Relaxed point defects in Pd2TiSn (Fm-3m)

Each is one defect in a periodic cell, named by the atoms that it adds and removes. Nearby atoms may have rearranged, and its site needn't be the most stable one. Unless it was free, the lattice is the bulk crystal's, which may come from another functional.

One Pd vacancy (Pd31Sn16Ti16), relaxed in r2SCAN:
63
Lattice="-6.4182 6.4182 -6.4182 6.4182 6.4182 -6.4182 6.4182 -6.4182 -6.4182" pbc="T T T"
Sn 3.184 3.184 -15.984
Pd 4.868 4.868 -14.495
Pd 1.605 1.605 -14.336
Pd 7.991 4.719 -14.346
Pd 4.719 7.991 -14.346
Ti 0.037 0.037 -12.799
Sn 3.176 0.033 -12.803
Ti 6.409 0.012 -12.824
Sn 9.689 0.025 -12.811
Sn 0.033 3.176 -12.803
Ti 3.172 3.172 -12.799
Sn 6.356 3.184 -12.811
Ti 9.637 3.197 -12.824
Ti 0.012 6.409 -12.824
Sn 3.184 6.356 -12.811
Ti 3.197 9.637 -12.824
Sn 0.025 9.689 -12.811
Pd 1.605 -1.499 -11.232
Pd -1.499 1.605 -11.232
Pd 4.708 1.605 -11.232
Pd 8.023 1.605 -11.232
Pd 1.605 4.708 -11.232
Pd 4.908 4.908 -11.201
Pd 1.605 8.023 -11.232
Sn 3.184 -3.147 -9.652
Sn 0.033 0.033 -9.66
Ti 3.172 0.037 -9.664
Sn 6.356 0.025 -9.652
Sn -3.147 3.184 -9.652
Ti 0.037 3.172 -9.664
Sn 3.176 3.176 -9.66
Sn 0.025 6.356 -9.652
Ti 9.637 0.012 -9.639
Ti 6.409 3.197 -9.639
Ti 3.197 6.409 -9.639
Ti 0.012 9.637 -9.639
Pd 7.991 -1.51 -8.117
Pd 1.605 1.605 -8.128
Pd 8.054 4.719 -8.117
Pd 4.759 4.759 -8.077
Pd -1.51 7.991 -8.117
Pd 4.719 8.054 -8.117
Pd 4.868 -1.659 -7.968
Pd 8.023 1.605 -8.023
Pd -1.659 4.868 -7.968
Pd 1.605 8.023 -8.023
Pd 4.908 1.636 -7.928
Pd 1.636 4.908 -7.928
Sn 3.184 0.025 -6.48
Sn 0.025 3.184 -6.48
Ti 0.012 0.012 -6.428
Ti 3.197 3.197 -6.428
Pd 1.605 -1.605 -4.814
Pd 4.719 -1.51 -4.845
Pd -1.605 1.605 -4.814
Pd 1.605 1.605 -4.814
Pd 4.814 1.605 -4.814
Pd -1.51 4.719 -4.845
Pd 4.719 4.719 -4.782
Pd 1.605 4.814 -4.814
Ti 3.197 0.012 -3.2
Ti 0.012 3.197 -3.2
Sn 0.025 0.025 -3.147

One Ti vacancy (Pd32Sn16Ti15), relaxed in r2SCAN:
63
Lattice="-6.4182 6.4182 -6.4182 6.4182 6.4182 -6.4182 6.4182 -6.4182 -6.4182" pbc="T T T"
Pd 4.865 4.865 -14.491
Ti 3.23 3.23 -12.836
Sn 6.418 3.209 -12.836
Sn 3.209 6.418 -12.836
Pd 4.764 1.553 -11.284
Pd 8.073 1.553 -11.284
Pd 1.553 4.764 -11.284
Pd 1.553 8.073 -11.284
Pd 4.865 4.865 -11.182
Pd 1.696 1.696 -11.14
Sn 0 0 -9.789
Ti 3.23 0 -9.606
Sn 6.418 0 -9.627
Ti 9.606 0 -9.606
Ti 0 3.23 -9.606
Sn 3.209 3.209 -9.627
Ti 6.418 3.188 -9.648
Sn 0 6.418 -9.627
Ti 3.188 6.418 -9.648
Ti 0 9.606 -9.606
Pd 1.553 -1.553 -8.073
Pd -1.553 1.553 -8.073
Pd 1.553 1.553 -8.073
Pd 4.722 4.722 -8.115
Pd 4.865 -1.654 -7.971
Pd 7.971 -1.654 -7.971
Pd 4.865 1.654 -7.971
Pd 7.971 1.654 -7.971
Pd -1.654 4.865 -7.971
Pd 1.654 4.865 -7.971
Pd -1.654 7.971 -7.971
Pd 1.654 7.971 -7.971
Sn 6.418 -3.371 -6.418
Ti 3.188 -3.188 -6.418
Ti 0 0 -6.418
Sn 3.209 0 -6.418
Ti 6.418 0 -6.418
Ti -3.188 3.188 -6.418
Sn 0 3.209 -6.418
Ti 3.188 3.188 -6.418
Sn 6.418 3.371 -6.418
Sn -3.371 6.418 -6.418
Ti 0 6.418 -6.418
Sn 3.371 6.418 -6.418
Pd 4.865 -1.654 -4.865
Pd 4.865 1.654 -4.865
Pd -1.654 4.865 -4.865
Pd 1.654 4.865 -4.865
Pd 1.553 -1.553 -4.764
Pd -1.553 1.553 -4.764
Pd 1.553 1.553 -4.764
Pd 4.722 -4.722 -4.722
Pd -4.722 4.722 -4.722
Pd 4.722 4.722 -4.722
Sn 3.209 -3.209 -3.209
Ti 3.23 0 -3.23
Sn -3.209 3.209 -3.209
Ti 0 3.23 -3.23
Sn 3.209 3.209 -3.209
Sn 0 0 -3.047
Pd 1.696 -1.696 -1.696
Pd -1.696 1.696 -1.696
Pd 1.696 1.696 -1.696

One Sn vacancy (Pd32Sn15Ti16), relaxed in r2SCAN:
63
Lattice="-6.4182 6.4182 -6.4182 6.4182 6.4182 -6.4182 6.4182 -6.4182 -6.4182" pbc="T T T"
Pd 4.892 4.892 -17.569
Pd 4.892 4.892 -14.521
Pd 7.944 1.685 -14.362
Pd 7.944 4.733 -14.362
Pd 1.685 7.944 -14.362
Pd 4.733 7.944 -14.362
Ti 3.209 3.209 -12.889
Sn 3.209 0.109 -12.727
Sn 0.109 3.209 -12.727
Sn 6.309 3.209 -12.727
Sn 3.209 6.309 -12.727
Pd 8.103 1.526 -11.31
Pd 11.151 1.526 -11.31
Pd 1.526 8.103 -11.31
Pd 1.526 11.151 -11.31
Pd 7.944 -1.526 -11.151
Pd -1.526 7.944 -11.151
Pd 1.809 1.809 -11.027
Pd 4.609 1.809 -11.027
Pd 1.809 4.609 -11.027
Pd 4.609 4.609 -11.027
Ti 3.209 -0.053 -9.627
Ti 9.627 0 -9.627
Sn 0.109 0.109 -9.627
Sn 6.309 0.109 -9.627
Ti -0.053 3.209 -9.627
Ti 6.471 3.209 -9.627
Sn 0.109 6.309 -9.627
Sn 6.309 6.309 -9.627
Ti 3.209 6.471 -9.627
Ti 0 9.627 -9.627
Pd 1.809 1.809 -8.227
Pd 4.609 1.809 -8.227
Pd 1.809 4.609 -8.227
Pd 4.609 4.609 -8.227
Pd 7.944 -1.526 -8.103
Pd -1.526 7.944 -8.103
Pd 4.892 -4.733 -7.944
Pd 4.892 -1.685 -7.944
Pd -4.733 4.892 -7.944
Pd -1.685 4.892 -7.944
Sn 3.209 0.109 -6.527
Sn 0.109 3.209 -6.527
Sn 6.309 3.209 -6.527
Sn 3.209 6.309 -6.527
Ti 3.209 -3.209 -6.418
Ti 0 0 -6.418
Ti 6.418 0 -6.418
Ti -3.209 3.209 -6.418
Ti 3.209 3.209 -6.365
Ti 0 6.418 -6.418
Pd 1.685 -1.526 -4.892
Pd 4.733 -1.526 -4.892
Pd -1.526 1.685 -4.892
Pd -1.526 4.733 -4.892
Pd 1.526 1.526 -4.733
Sn 3.209 -3.209 -3.209
Ti 3.209 0 -3.209
Sn -3.209 3.209 -3.209
Ti 0 3.209 -3.209
Sn 3.209 3.209 -3.209
Pd 1.526 1.526 -1.685
Ti 0 0 0
